Relaxed crystal structures

BiInTe2 (R-3m), relaxed in r2SCAN+rVV10:
{"group": "R-3m", "cell": {"a": 4.517, "c": 22.269}, "sites": [["In", "3a", 0, 0, 0], ["Bi", "3b", 0, 0, 0.5], ["Te", "6c", 0, 0, 0.248]]}

BaIn2Sb2 (R-3m), relaxed in r2SCAN+rVV10:
{"group": "R-3m", "cell": {"a": 4.621, "c": 28.648}, "sites": [["Ba", "3a", 0, 0, 0], ["In", "6c", 0, 0, 0.4515], ["Sb", "6c", 0, 0, 0.255]]}

BaIn2Bi2 (R-3m), relaxed in r2SCAN+rVV10:
{"group": "R-3m", "cell": {"a": 4.741, "c": 28.813}, "sites": [["Ba", "3a", 0, 0, 0], ["In", "6c", 0, 0, 0.4517], ["Bi", "6c", 0, 0, 0.2556]]}

BaIn2BiSb (R-3m), relaxed in r2SCAN+rVV10:
{"group": "R-3m", "cell": {"a": 4.68, "c": 57.481}, "sites": [["Ba", "6c", 0, 0, 0.2488], ["In", "6c", 0, 0, 0.0242], ["In", "6c", 0, 0, 0.4758], ["Bi", "6c", 0, 0, 0.3784], ["Sb", "6c", 0, 0, 0.1231]]}

BaIn2BiSb (P21/m), relaxed in r2SCAN+rVV10:
{"group": "P2_1/m", "cell": {"a": 10.402, "b": 4.695, "c": 14.361, "beta": 94.04}, "sites": [["Ba", "2e", 0.0574, 0.25, 0.3159], ["Ba", "2e", 0.619, 0.25, 0.8911], ["In", "2e", 0.0195, 0.25, 0.896], ["In", "2e", 0.2218, 0.25, 0.7706], ["In", "2e", 0.4812, 0.25, 0.3326], ["In", "2e", 0.6922, 0.25, 0.464], ["Bi", "2e", 0.1427, 0.25, 0.5702], ["Sb", "2e", 0.1434, 0.25, 0.0818], ["Bi", "2e", 0.6306, 0.25, 0.157], ["Sb", "2e", 0.6851, 0.25, 0.6627]]}

BaIn2BiSb (P-3m1), relaxed in r2SCAN+rVV10:
{"group": "P-3m1", "cell": {"a": 4.664, "c": 19.293}, "sites": [["Ba", "1a", 0, 0, 0], ["Ba", "1b", 0, 0, 0.5], ["In", "2d", "1/3", "2/3", 0.1809], ["In", "2d", "1/3", "2/3", 0.3257], ["Bi", "2d", "1/3", "2/3", 0.8821], ["Sb", "2d", "1/3", "2/3", 0.6155]]}

BaIn2BiSb (Pm), relaxed in r2SCAN+rVV10:
{"group": "Pm", "cell": {"a": 7.268, "b": 4.646, "c": 20.156, "beta": 90.3}, "sites": [["Ba", "1a", 0, 0, 0], ["Ba", "1a", 0.0783, 0, 0.5047], ["Ba", "1b", 0.4899, 0.5, 0.7365], ["Ba", "1b", 0.579, 0.5, 0.2394], ["In", "1a", 0.2216, 0, 0.185], ["In", "1a", 0.2425, 0, 0.3263], ["In", "1a", 0.837, 0, 0.8263], ["In", "1a", 0.8587, 0, 0.686], ["In", "1b", 0.3383, 0.5, 0.9131], ["In", "1b", 0.3572, 0.5, 0.0545], ["In", "1b", 0.7236, 0.5, 0.5533], ["In", "1b", 0.7528, 0.5, 0.4128], ["Bi", "1a", 0.5097, 0, 0.5958], ["Bi", "1a", 0.5746, 0, 0.0975], ["Bi", "1b", 0.0044, 0.5, 0.1414], ["Bi", "1b", 0.3489, 0.5, 0.4074], ["Sb", "1a", 0.2317, 0, 0.8366], ["Sb", "1a", 0.8495, 0, 0.3362], ["Sb", "1b", 0.0609, 0.5, 0.6429], ["Sb", "1b", 0.7319, 0.5, 0.902]]}
